Relaxed structures from a DFT study of H at the coincidence interface of Ir(111) with β-Si3N4(0001)

They can include metastable forms and reference structures, such as a clean host or a free molecule. Learned potentials proposed many of the starting structures, and made any amorphous part.

A periodic cell (HIr124N96Si72), relaxed in r2SCAN with the first 67 atoms held:
293
Lattice="13.5935 0 0 -6.7967 11.7723 0 -0.6622 -0.2067 22.9038" pbc="T T T"
Ir -0.175 1.789 1.442
Ir 5.171 1.795 1.435
Ir 10.735 1.868 1.389
Ir 0.954 4.197 1.37
Ir -2.969 6.338 1.383
Ir -3.002 11.196 1.44
Ir -0.253 11.193 1.434
Ir 9.219 4.051 1.47
Ir 7.773 6.46 1.53
Ir -0.32 6.565 1.455
Ir 2.485 6.605 1.521
Ir 5.256 11.116 1.526
Ir -1.621 4.132 1.635
Ir 3.691 4.161 1.587
Ir 6.486 4.155 1.584
Ir -4.312 8.729 1.578
Ir 1.13 8.877 1.57
Ir 3.842 8.855 1.643
Ir -5.702 11.151 1.582
Ir 2.544 11.29 1.57
Ir 2.469 1.737 1.694
Ir 7.839 1.787 1.68
Ir 5.148 6.513 1.658
Ir 6.515 8.815 1.656
Ir -1.596 8.893 1.679
Si 2.797 -0.15 20.997
N 4.523 0.003 20.964
N 11.264 1.145 21
N 2.027 1.412 20.97
N 6.979 1.462 20.963
Si 5.244 1.575 20.997
N 0.154 5.288 21.009
N 8.917 5.367 21.014
N -2.249 8.92 20.965
N 1.953 9.21 21.017
N 6.962 9.413 21.047
Si -1.275 10.36 20.984
Si -1.239 2.528 21.108
Si 9.57 3.732 21.108
N 4.636 4.958 21.062
Si -1.589 5.54 21.111
Si 5.614 6.447 21.135
Si 2.742 7.613 21.112
Si 5.185 9.518 21.121
N -2.284 3.933 21.216
N 4.514 7.858 21.194
N 8.872 -0.081 22.366
Si 10.645 0.282 22.378
Si 7.887 1.444 22.43
Si 1.595 2.211 22.436
N 4.719 2.359 22.413
N 2.426 3.825 22.381
Si 4.23 4.003 22.446
Si 1.222 5.179 22.379
Si 8.481 6.345 22.387
N 6.786 6.453 22.375
N 2.162 6.594 22.355
N -4.546 8.063 22.375
Si -2.733 8.147 22.429
Si -5.604 9.538 22.435
Si 1.342 10.043 22.408
N -0.333 10.408 22.403
N 4.593 10.528 22.363
N -4.419 10.777 22.409
N -0.151 2.511 22.5
N 9.013 2.805 22.5
N -2.12 6.487 22.5
Ir 11.981 1.028 3.634
Ir 1.072 5.692 3.633
Ir 9.274 5.688 3.646
Ir 3.862 0.971 3.744
Ir 6.497 0.971 3.742
Ir -4.333 10.395 3.744
Ir 1.107 10.449 3.737
Ir -1.624 10.467 3.742
Ir 1.07 0.99 3.8
Ir 9.277 1.037 3.815
Ir -0.273 3.343 3.809
Ir 2.426 3.341 3.832
Ir 5.155 3.34 3.761
Ir 7.905 3.37 3.784
Ir 10.617 3.366 3.809
Ir -1.616 5.702 3.784
Ir 3.772 5.709 3.779
Ir 6.526 5.69 3.787
Ir -2.971 8.036 3.81
Ir 7.906 8.032 3.769
Ir -0.251 8.05 3.773
Ir 2.437 8.086 3.783
Ir 5.169 8.064 3.824
Ir 6.548 10.422 3.805
Ir 3.839 10.459 3.763
Ir -0.285 0.207 6.019
Ir 2.434 0.216 5.977
Ir 5.174 0.219 5.997
Ir 7.91 0.232 5.951
Ir 10.629 0.212 5.996
Ir -1.63 2.545 5.985
Ir 1.077 2.559 6.012
Ir 3.809 2.557 5.982
Ir 6.538 2.571 5.966
Ir 9.263 2.59 6.014
Ir -2.99 4.937 5.982
Ir -0.246 4.925 5.972
Ir 2.449 4.932 5.97
Ir 5.148 4.91 5.969
Ir 7.884 4.94 5.984
Ir -4.364 7.268 5.952
Ir -1.611 7.264 5.96
Ir 1.119 7.274 5.974
Ir 3.796 7.282 6.014
Ir 6.524 7.269 6.017
Ir -5.698 9.63 5.981
Ir -2.994 9.629 5.957
Ir -0.263 9.64 5.958
Ir 2.455 9.636 5.963
Ir 5.176 9.635 6.025
Ir -0.253 6.495 8.139
Ir -1.63 8.831 8.123
Ir 1.093 8.845 8.144
Ir -2.985 11.189 8.132
Ir 2.472 11.22 8.149
Ir 2.468 1.762 8.229
Ir 5.194 1.787 8.179
Ir 7.933 1.81 8.212
Ir -1.611 4.15 8.161
Ir 1.086 4.147 8.198
Ir 3.8 4.138 8.181
Ir 6.538 4.135 8.168
Ir 9.265 4.151 8.229
Ir -3.048 6.54 8.192
Ir 5.15 6.466 8.181
Ir -4.351 8.832 8.228
Ir 3.788 8.839 8.2
Ir 6.515 8.851 8.226
Ir -5.721 11.222 8.225
Ir -0.168 11.277 8.168
Ir -0.288 1.761 8.267
Ir 10.612 1.777 8.268
Ir 2.416 6.489 8.342
Ir 7.903 6.526 8.255
Ir 5.148 11.183 8.346
Ir -1.489 10.423 10.172
Ir 2.446 3.342 10.332
Ir -1.675 5.842 10.253
Ir -0.293 8.038 10.292
Ir 5.08 7.971 10.33
Ir 1.192 10.367 10.338
Ir -4.332 10.453 10.347
Ir 3.917 0.922 10.398
Ir -0.247 3.267 10.408
Ir 5.233 3.278 10.401
Ir 7.939 3.418 10.387
Ir 10.668 3.468 10.392
Ir 6.525 5.683 10.386
Ir 11.824 0.934 10.476
Ir 6.8 1.003 10.458
Ir 1.181 1.05 10.495
Ir 3.805 5.549 10.477
Ir 9.21 5.816 10.509
Ir 7.839 8.124 10.489
Ir 6.578 10.436 10.493
Ir 0.965 5.62 10.569
Ir -2.934 8.223 10.586
Ir 2.307 7.985 10.663
Ir 3.818 10.31 10.653
H 8.308 0.307 10.795
N 2.189 9.65 11.962
Si 5.181 1.836 12.407
Si 9.373 3.743 12.442
N 7.016 9.311 12.359
Si 5.253 9.514 12.443
Si -1.426 10.383 12.435
N 4.338 0.197 12.49
N 11.511 1.085 12.473
N 1.703 1.228 12.497
N 6.822 1.361 12.5
Si -1.199 2.557 12.475
N -2.403 3.863 12.491
N 0.151 5.405 12.517
N 8.984 5.403 12.523
Si -1.574 5.513 12.499
Si 5.79 6.297 12.473
Si 3.232 6.892 12.51
N 4.788 7.811 12.468
N -2.332 8.898 12.49
Si -4.192 11.545 12.454
N 4.258 5.394 12.648
Si 1.55 10.211 13.644
N 9.066 0.035 13.692
N -0.241 10.325 13.743
Si 10.841 0.204 13.777
Si 7.959 1.413 13.781
Si 1.457 2.287 13.813
N 2.199 3.902 13.766
N -4.569 7.858 13.829
Si -2.818 8.011 13.848
Si -5.582 9.283 13.812
N -0.252 2.586 13.929
N 4.713 2.632 13.877
N 8.952 2.864 13.875
Si 3.911 4.18 13.886
Si 1.156 5.33 13.87
Si 8.389 6.241 13.876
N -2.094 6.404 13.904
N 2.239 6.737 13.909
N 4.759 10.356 13.877
N -4.563 10.681 13.908
N 6.637 6.314 13.953
N 2.006 9.307 15.142
N 4.52 0.013 15.21
N 4.512 7.848 15.248
Si -1.228 10.328 15.234
N 11.315 1.043 15.266
N 2 1.441 15.272
N 6.992 1.442 15.264
Si 5.233 1.657 15.262
Si -1.265 2.497 15.321
Si 9.52 3.734 15.3
N -2.311 3.921 15.293
N 4.486 4.998 15.333
N 0.183 5.382 15.324
N 8.836 5.359 15.327
Si -1.585 5.542 15.329
Si 5.559 6.404 15.332
Si 2.734 7.685 15.267
N -2.264 8.884 15.281
N 7 9.283 15.27
Si 5.244 9.47 15.297
Si -4.054 11.596 15.286
Si 1.533 10.156 16.637
N 9.044 0.002 16.671
Si 10.808 0.187 16.699
Si 7.994 1.436 16.694
Si 1.516 2.315 16.709
N 4.749 2.508 16.716
N 9.026 2.881 16.744
N 2.239 3.942 16.725
Si 1.198 5.385 16.733
Si 8.324 6.229 16.742
N 2.217 6.846 16.723
N -4.55 7.854 16.729
Si -2.784 8.04 16.718
Si -5.597 9.286 16.714
N -0.234 10.315 16.669
N 4.745 10.338 16.731
N -4.566 10.737 16.72
N -0.255 2.479 16.751
Si 4.005 4.123 16.753
N -2.059 6.418 16.762
N 6.551 6.402 16.765
N 4.516 0.005 18.114
N 11.32 1.042 18.145
N 2.005 1.445 18.145
N 7.009 1.455 18.138
Si 5.236 1.628 18.143
N -2.265 8.891 18.146
N 2.013 9.292 18.108
Si -1.231 10.341 18.119
Si -4.05 11.593 18.146
Si -1.245 2.49 18.192
Si 9.541 3.742 18.188
N -2.286 3.928 18.215
N 4.527 4.977 18.19
N 0.205 5.393 18.171
N 8.801 5.356 18.176
Si -1.565 5.55 18.199
Si 5.559 6.427 18.207
Si 2.746 7.674 18.17
N 4.511 7.857 18.195
N 6.997 9.313 18.162
Si 5.227 9.479 18.184
N 9.051 0 19.613
Si 10.815 0.194 19.584
Si 8.012 1.446 19.571
Si 1.519 2.318 19.581
N -0.253 2.481 19.636
N 4.747 2.495 19.581
N 9.04 2.896 19.635
N 2.253 3.943 19.644
Si 4.035 4.118 19.625
Si 1.201 5.378 19.598
Si 8.32 6.229 19.605
N -2.048 6.414 19.64
N 6.56 6.43 19.635
N 2.248 6.807 19.607
N -4.559 7.859 19.637
Si -2.785 8.033 19.578
Si -5.606 9.312 19.605
Si 1.523 10.142 19.565
N -0.237 10.331 19.555
N 4.727 10.345 19.616
N -4.554 10.737 19.58

A slab (HIr125N96Si72), relaxed in r2SCAN with the first 67 atoms held:
294
Lattice="13.5935 0 0 -6.7967 11.7723 0 0 0 34.08" pbc="T T F"
N 4.512 0.007 15.265
N 11.263 1.143 15.309
N 2.021 1.412 15.267
N 6.974 1.462 15.267
Si 5.238 1.579 15.294
N 4.63 4.959 15.343
N 0.153 5.286 15.309
N 8.916 5.365 15.309
N -2.256 8.92 15.267
N 1.944 9.202 15.343
N 6.962 9.406 15.343
Si -1.286 10.365 15.294
Si -4.009 11.622 15.294
Si -1.24 2.526 15.41
Si 9.57 3.73 15.41
Si -1.59 5.539 15.41
Si 5.612 6.444 15.424
Si 2.74 7.608 15.424
Si 5.184 9.514 15.424
N 11.308 3.931 15.517
N 4.512 7.856 15.495
Si 10.638 0.276 16.682
Si 7.883 1.437 16.733
Si 1.588 2.211 16.733
N 4.718 2.366 16.71
N 2.419 3.825 16.675
Si 4.221 4.007 16.731
Si 1.216 5.178 16.682
Si 8.479 6.34 16.682
N 6.784 6.451 16.665
N 2.16 6.59 16.665
N -4.545 8.058 16.675
Si -2.731 8.146 16.733
Si 7.99 9.528 16.731
Si 1.325 10.032 16.731
N -0.345 10.422 16.71
N 4.593 10.525 16.665
N -4.431 10.778 16.71
N 2.068 11.683 16.675
N -0.155 2.509 16.801
N 9.012 2.798 16.801
N -2.118 6.487 16.801
Ir 4.514 1.592 18.641
Ir 10.074 1.666 18.585
Ir 0.295 3.995 18.585
Ir 9.963 6.134 18.585
Ir -3.658 10.989 18.641
Ir -0.913 10.986 18.641
Ir -0.835 1.588 18.661
Ir 8.554 3.848 18.661
Ir 7.115 6.255 18.73
Ir -0.98 6.359 18.661
Ir 1.825 6.401 18.73
Ir 4.596 10.91 18.73
Ir 11.308 3.931 18.84
Ir 3.032 3.961 18.783
Ir 5.827 3.951 18.783
Ir 8.624 8.521 18.783
Ir 0.473 8.669 18.783
Ir 7.236 10.947 18.783
Ir 1.879 11.084 18.783
Ir 1.815 1.53 18.889
Ir 7.179 1.582 18.889
Ir 4.49 6.31 18.857
Ir 3.184 8.647 18.857
Ir 5.862 8.61 18.857
Ir -2.255 8.682 18.889
H 0.568 4.926 5.939
N 4.512 0.018 6.497
N 11.311 3.915 6.526
N 4.521 7.859 6.522
N 11.31 1.066 6.725
N 6.994 1.41 6.711
N 2.052 1.454 6.707
N 4.487 5.024 6.709
N 8.881 5.369 6.728
Si -1.557 5.568 6.71
N -2.312 8.951 6.713
N 2.059 9.289 6.722
N 6.992 9.26 6.715
N 0.159 5.362 6.757
Si 2.813 0.059 6.942
Si 5.409 1.461 6.94
Si -1.472 10.295 6.943
Si 12.1 2.437 6.986
Si 9.622 3.962 6.955
Si 5.334 6.366 6.956
Si 2.829 7.908 6.973
Si 5.41 9.312 6.96
N 9.048 0.004 8.084
Si 10.804 0.19 8.068
Si 8.009 1.431 8.057
Si 1.525 2.308 8.06
N 4.714 2.471 8.135
N 2.247 3.935 8.051
Si 4.016 4.122 8.053
Si 1.236 5.358 8.133
Si 8.341 6.243 8.065
N -2.038 6.418 8.145
N 9.05 7.857 8.083
Si -2.786 8.049 8.058
Si 8.009 9.281 8.059
Si 1.533 10.167 8.063
N -0.251 10.384 8.139
N -4.513 10.729 8.137
N -0.251 2.549 8.159
N 9.083 2.869 8.157
N 6.549 6.453 8.153
N 2.287 6.798 8.165
N 4.71 10.306 8.16
N 4.514 0.013 9.522
N 11.339 1.014 9.583
N 1.977 1.451 9.57
N 7.03 1.485 9.569
Si 5.266 1.64 9.604
Si -1.249 2.475 9.63
Si 9.524 3.764 9.625
N 11.305 3.93 9.551
N 4.534 4.943 9.572
N 0.229 5.408 9.573
N 8.777 5.37 9.58
Si -1.544 5.558 9.589
Si 5.554 6.393 9.624
Si 2.733 7.697 9.638
N 4.514 7.854 9.554
N -2.262 8.872 9.572
N 1.98 9.293 9.58
N 7.027 9.329 9.576
Si 5.266 9.484 9.628
Si -1.245 10.319 9.605
Si -4.068 11.614 9.605
N 9.049 0.006 11.022
Si 10.811 0.188 11.019
Si 8.009 1.442 11.007
Si 1.522 2.319 11.008
N -0.249 2.495 11.048
N 4.75 2.502 11.017
N 9.042 2.891 11.046
N 2.247 3.938 11.009
Si 4.013 4.12 11.016
Si 1.208 5.371 11.025
Si 8.321 6.238 11.017
N -2.046 6.41 11.03
N 6.549 6.409 11.043
N 2.241 6.817 11.047
N 9.044 7.854 11.021
Si -2.785 8.032 11.003
Si 8.002 9.287 11.018
Si 1.529 10.161 11.021
N -0.242 10.331 11.019
N 4.748 10.339 11.045
N -4.562 10.74 11.017
N 4.513 0.007 12.422
N 2.001 1.445 12.442
N 7.012 1.465 12.443
N -2.269 8.884 12.442
N 11.327 1.044 12.458
Si 5.24 1.629 12.452
Si -1.246 2.494 12.497
Si 9.543 3.751 12.495
N 11.308 3.931 12.5
N 4.528 4.975 12.461
N 0.207 5.389 12.455
N 8.801 5.362 12.457
Si -1.562 5.551 12.485
Si 5.558 6.423 12.496
Si 2.75 7.669 12.501
N 4.512 7.855 12.494
N 2.009 9.282 12.464
N 7.001 9.31 12.462
Si 5.232 9.477 12.497
Si -1.243 10.339 12.452
Si -4.051 11.598 12.452
N 9.049 -0.001 13.931
Si 10.815 0.195 13.898
Si 8.011 1.446 13.882
Si 1.517 2.318 13.882
N -0.254 2.485 13.933
N 4.743 2.499 13.875
N 9.041 2.897 13.932
N 2.251 3.941 13.927
Si 4.032 4.122 13.908
Si 1.197 5.372 13.898
Si 8.321 6.228 13.898
N -2.046 6.412 13.928
N 6.56 6.425 13.918
N 2.249 6.797 13.919
N 9.034 7.855 13.931
Si -2.787 8.03 13.88
Si 7.987 9.306 13.908
Si 1.518 10.14 13.909
N -0.242 10.334 13.876
N 4.727 10.344 13.919
N -4.558 10.735 13.875
Ir 11.317 0.819 20.842
Ir 0.403 5.487 20.844
Ir 8.613 5.475 20.843
Ir 0.423 0.786 20.996
Ir 3.198 0.764 20.951
Ir 5.829 0.762 20.952
Ir 8.603 0.817 21.022
Ir -0.931 3.137 21.004
Ir 1.762 3.138 21.02
Ir 4.486 3.136 20.956
Ir 9.948 3.147 21.004
Ir 7.238 3.154 20.995
Ir -2.279 5.496 21.004
Ir 3.113 5.493 20.971
Ir 5.867 5.467 20.985
Ir -3.623 7.824 21.019
Ir -0.919 7.839 20.997
Ir 7.252 7.818 20.971
Ir 1.772 7.87 20.983
Ir 4.512 7.851 21.019
Ir -4.985 10.185 20.954
Ir 0.444 10.232 20.955
Ir 3.17 10.242 20.973
Ir 5.899 10.216 20.986
Ir -2.286 10.257 20.953
Ir 1.791 -0.001 23.196
Ir 4.513 0.003 23.216
Ir 7.231 0.009 23.179
Ir 0.423 2.35 23.202
Ir 3.149 2.353 23.18
Ir 5.87 2.362 23.196
Ir 8.591 2.371 23.204
Ir 11.304 2.352 23.188
Ir -0.917 4.709 23.185
Ir 1.794 4.721 23.189
Ir 4.5 4.707 23.186
Ir 7.222 4.723 23.196
Ir 9.948 4.72 23.185
Ir -2.273 7.059 23.204
Ir 0.449 7.068 23.196
Ir 3.143 7.075 23.193
Ir 5.87 7.053 23.193
Ir 8.583 7.061 23.19
Ir -3.638 9.418 23.178
Ir -0.92 9.42 23.196
Ir 1.796 9.435 23.186
Ir 4.526 9.425 23.194
Ir 7.243 9.414 23.186
Ir 3.159 11.771 23.189
Ir 5.868 11.762 23.195
Ir 1.792 1.569 25.412
Ir 4.506 1.571 25.39
Ir 7.228 1.578 25.413
Ir 9.953 1.58 25.392
Ir 12.666 1.571 25.403
Ir 0.428 3.928 25.391
Ir 3.143 3.926 25.394
Ir 5.871 3.93 25.4
Ir 8.59 3.932 25.403
Ir 11.309 3.928 25.404
Ir -0.92 6.28 25.403
Ir 1.789 6.281 25.404
Ir 4.511 6.282 25.403
Ir 7.236 6.278 25.404
Ir 9.953 6.277 25.393
Ir -2.279 8.637 25.412
Ir 0.436 8.636 25.401
Ir 3.154 8.639 25.401
Ir 5.875 8.635 25.402
Ir 8.598 8.629 25.395
Ir -3.638 10.987 25.39
Ir -0.923 10.998 25.39
Ir 1.798 11.001 25.395
Ir 4.514 10.997 25.404
Ir 7.23 10.99 25.4
Ir 0.437 0.784 27.582
Ir 3.157 0.786 27.575
Ir 5.87 0.786 27.576
Ir 8.591 0.794 27.574
Ir 11.305 0.786 27.575
Ir -0.928 3.145 27.576
Ir 1.788 3.138 27.573
Ir 4.514 3.145 27.56
Ir 7.229 3.143 27.579
Ir 9.954 3.146 27.577
Ir -2.283 5.491 27.577
Ir 0.439 5.494 27.576
Ir 3.15 5.498 27.569
Ir 5.872 5.493 27.576
Ir 8.592 5.501 27.576
Ir -3.637 7.849 27.573
Ir 7.232 7.847 27.569
Ir -0.925 7.854 27.579
Ir 1.79 7.851 27.575
Ir 4.513 7.852 27.576
Ir -5.006 10.206 27.56
Ir -2.284 10.209 27.577
Ir 0.438 10.204 27.56
Ir 3.155 10.208 27.569
Ir 5.876 10.209 27.575

A slab (HIr125N96Si72), relaxed in r2SCAN with the first 67 atoms held:
294
Lattice="13.5935 0 0 -6.7967 11.7723 0 0 0 34.08" pbc="T T F"
N 4.512 0.007 15.265
N 11.263 1.143 15.309
N 2.021 1.412 15.267
N 6.974 1.462 15.267
Si 5.238 1.579 15.294
N 4.63 4.959 15.343
N 0.153 5.286 15.309
N 8.916 5.365 15.309
N -2.256 8.92 15.267
N 1.944 9.202 15.343
N 6.962 9.406 15.343
Si -1.286 10.365 15.294
Si -4.009 11.622 15.294
Si -1.24 2.526 15.41
Si 9.57 3.73 15.41
Si -1.59 5.539 15.41
Si 5.612 6.444 15.424
Si 2.74 7.608 15.424
Si 5.184 9.514 15.424
N 11.308 3.931 15.517
N 4.512 7.856 15.495
Si 10.638 0.276 16.682
Si 7.883 1.437 16.733
Si 1.588 2.211 16.733
N 4.718 2.366 16.71
N 2.419 3.825 16.675
Si 4.221 4.007 16.731
Si 1.216 5.178 16.682
Si 8.479 6.34 16.682
N 6.784 6.451 16.665
N 2.16 6.59 16.665
N -4.545 8.058 16.675
Si -2.731 8.146 16.733
Si 7.99 9.528 16.731
Si 1.325 10.032 16.731
N -0.345 10.422 16.71
N 4.593 10.525 16.665
N -4.431 10.778 16.71
N 2.068 11.683 16.675
N -0.155 2.509 16.801
N 9.012 2.798 16.801
N -2.118 6.487 16.801
Ir 4.514 1.592 18.641
Ir 10.074 1.666 18.585
Ir 0.295 3.995 18.585
Ir 9.963 6.134 18.585
Ir -3.658 10.989 18.641
Ir -0.913 10.986 18.641
Ir -0.835 1.588 18.661
Ir 8.554 3.848 18.661
Ir 7.115 6.255 18.73
Ir -0.98 6.359 18.661
Ir 1.825 6.401 18.73
Ir 4.596 10.91 18.73
Ir 11.308 3.931 18.84
Ir 3.032 3.961 18.783
Ir 5.827 3.951 18.783
Ir 8.624 8.521 18.783
Ir 0.473 8.669 18.783
Ir 7.236 10.947 18.783
Ir 1.879 11.084 18.783
Ir 1.815 1.53 18.889
Ir 7.179 1.582 18.889
Ir 4.49 6.31 18.857
Ir 3.184 8.647 18.857
Ir 5.862 8.61 18.857
Ir -2.255 8.682 18.889
N 4.512 0.007 6.501
N 11.309 3.931 6.52
N 4.512 7.855 6.52
N 11.291 1.085 6.722
N 2.057 1.449 6.714
N 6.988 1.411 6.714
N 4.492 5.014 6.718
N 0.189 5.34 6.722
N 8.852 5.369 6.722
N -2.306 8.932 6.714
N 2.061 9.293 6.718
N 6.983 9.259 6.718
Si 2.811 0.053 6.942
Si 5.403 1.457 6.942
Si -1.474 10.283 6.942
Si 12.12 2.436 6.958
Si 9.609 3.976 6.958
Si -1.396 5.381 6.958
Si 5.325 6.362 6.957
Si 2.812 7.898 6.957
Si 5.399 9.306 6.957
N 9.045 0.006 8.085
Si 10.8 0.193 8.063
Si 8.006 1.432 8.056
Si 1.53 2.321 8.056
N 4.709 2.465 8.139
N 2.246 3.933 8.085
Si 4.002 4.121 8.058
Si 1.207 5.36 8.063
Si 8.326 6.241 8.063
N 9.041 7.854 8.085
Si -2.798 8.041 8.055
Si 8.001 9.281 8.058
Si 1.533 10.165 8.058
N -0.255 10.379 8.139
N -4.513 10.721 8.139
N -0.256 2.537 8.157
N 9.087 2.872 8.157
N -2.091 6.385 8.157
N 6.541 6.459 8.157
N 2.288 6.797 8.158
N 4.707 10.31 8.158
N 4.512 0.007 9.529
N 11.335 1.014 9.582
N 1.973 1.447 9.571
N 7.028 1.486 9.571
Si 5.262 1.638 9.603
Si -1.248 2.468 9.625
Si 9.524 3.765 9.625
N 11.309 3.931 9.559
N 4.535 4.943 9.579
N 0.229 5.412 9.582
N 8.769 5.367 9.582
Si -1.536 5.56 9.625
Si 5.549 6.394 9.624
Si 2.728 7.689 9.625
N 4.512 7.855 9.559
N -2.263 8.861 9.571
N 1.978 9.292 9.579
N 7.023 9.331 9.579
Si 5.26 9.484 9.625
Si -1.248 10.314 9.603
Si -4.072 11.614 9.603
N 9.046 0.005 11.026
Si 10.808 0.187 11.016
Si 8.009 1.441 11.005
Si 1.522 2.318 11.005
N -0.251 2.49 11.048
N 4.749 2.501 11.02
N 9.043 2.89 11.048
N 2.247 3.935 11.026
Si 4.01 4.12 11.016
Si 1.208 5.37 11.016
Si 8.316 6.237 11.016
N -2.054 6.414 11.048
N 6.546 6.411 11.047
N 2.244 6.816 11.047
N 9.04 7.854 11.026
Si -2.792 8.035 11.005
Si 7.998 9.288 11.016
Si 1.528 10.158 11.016
N -0.244 10.328 11.02
N 4.746 10.34 11.047
N -4.563 10.738 11.02
N 4.512 0.007 12.428
N 2 1.443 12.445
N 7.012 1.465 12.445
N -2.273 8.886 12.445
N 11.325 1.043 12.459
Si 5.238 1.629 12.451
Si -1.246 2.492 12.494
Si 9.543 3.751 12.494
N 11.309 3.931 12.508
N 4.529 4.974 12.465
N 0.208 5.39 12.459
N 8.8 5.361 12.459
Si -1.558 5.55 12.494
Si 5.557 6.423 12.495
Si 2.749 7.667 12.495
N 4.512 7.855 12.501
N 2.008 9.281 12.465
N 6.999 9.311 12.465
Si 5.23 9.476 12.495
Si -1.244 10.34 12.451
Si -4.052 11.598 12.451
Si 10.815 0.194 13.895
Si 8.011 1.446 13.879
Si 1.517 2.318 13.879
N -0.255 2.484 13.935
N 4.743 2.499 13.879
N 9.041 2.897 13.935
N 2.251 3.941 13.936
Si 4.031 4.121 13.905
Si 1.199 5.372 13.895
Si 8.319 6.228 13.895
N -2.047 6.413 13.935
N 6.559 6.425 13.922
N 2.25 6.797 13.922
N 9.033 7.855 13.936
Si -2.789 8.03 13.879
Si 7.987 9.306 13.905
Si 1.518 10.139 13.905
N -0.243 10.334 13.878
N 4.727 10.344 13.922
N -4.558 10.734 13.879
N 2.252 11.771 13.936
Ir 11.318 0.819 20.842
Ir 0.403 5.487 20.844
Ir 8.613 5.475 20.843
Ir 0.423 0.788 20.997
Ir 3.197 0.765 20.951
Ir 5.828 0.762 20.952
Ir 8.603 0.817 21.021
Ir -0.929 3.137 21.004
Ir 1.761 3.137 21.02
Ir 4.484 3.136 20.957
Ir 9.949 3.147 21.005
Ir 7.238 3.155 20.994
Ir -2.278 5.495 21.004
Ir 3.112 5.492 20.972
Ir 5.866 5.467 20.983
Ir -3.623 7.824 21.018
Ir -0.919 7.839 20.997
Ir 7.252 7.818 20.97
Ir 1.772 7.87 20.983
Ir 4.512 7.851 21.018
Ir -4.985 10.187 20.955
Ir 0.443 10.232 20.954
Ir 3.171 10.243 20.972
Ir 5.899 10.218 20.986
Ir -2.286 10.257 20.953
Ir 1.79 -0.001 23.197
Ir 4.512 0.004 23.216
Ir 7.23 0.009 23.178
Ir 9.956 -0.001 23.189
Ir 0.422 2.351 23.205
Ir 3.149 2.354 23.181
Ir 5.869 2.363 23.196
Ir 8.591 2.372 23.204
Ir 11.303 2.352 23.188
Ir -0.918 4.709 23.185
Ir 1.793 4.721 23.19
Ir 4.501 4.708 23.184
Ir 7.221 4.724 23.195
Ir 9.946 4.72 23.182
Ir -2.273 7.059 23.203
Ir 0.449 7.069 23.196
Ir 3.143 7.075 23.192
Ir 5.87 7.053 23.191
Ir 8.582 7.062 23.189
Ir -3.639 9.418 23.177
Ir -0.92 9.421 23.195
Ir 1.795 9.436 23.185
Ir 4.527 9.425 23.193
Ir 7.243 9.411 23.183
Ir 5.867 11.763 23.197
Ir 1.788 1.571 25.417
Ir 4.505 1.572 25.39
Ir 7.228 1.578 25.41
Ir 9.953 1.581 25.392
Ir 12.668 1.574 25.407
Ir 0.427 3.926 25.395
Ir 3.14 3.924 25.395
Ir 5.871 3.931 25.398
Ir 8.589 3.933 25.402
Ir 11.312 3.926 25.405
Ir -0.92 6.28 25.403
Ir 1.788 6.281 25.404
Ir 4.511 6.282 25.401
Ir 7.236 6.279 25.402
Ir 9.953 6.277 25.392
Ir -2.28 8.637 25.41
Ir 0.435 8.636 25.398
Ir 3.154 8.639 25.398
Ir 5.874 8.636 25.401
Ir 8.597 8.63 25.394
Ir -3.639 10.989 25.39
Ir -0.924 10.999 25.388
Ir 1.797 11.002 25.393
Ir 4.514 10.999 25.403
Ir 7.23 10.995 25.4
Ir 0.435 0.747 27.608
Ir 3.174 0.775 27.575
Ir 5.872 0.787 27.575
Ir 8.588 0.795 27.573
Ir 11.287 0.776 27.574
Ir 4.517 3.145 27.559
Ir 7.228 3.143 27.577
Ir 9.949 3.145 27.577
Ir -0.962 3.165 27.602
Ir 1.822 3.161 27.596
Ir -2.285 5.495 27.576
Ir 0.438 5.513 27.574
Ir 3.15 5.501 27.568
Ir 5.873 5.496 27.574
Ir 8.588 5.503 27.574
Ir -3.639 7.849 27.571
Ir 7.231 7.845 27.567
Ir -0.927 7.857 27.577
Ir 1.791 7.855 27.573
Ir 4.514 7.851 27.574
Ir -5.003 10.205 27.559
Ir -2.283 10.207 27.576
Ir 0.437 10.204 27.556
Ir 3.154 10.206 27.567
Ir 5.873 10.209 27.573
H 0.436 2.342 28.6
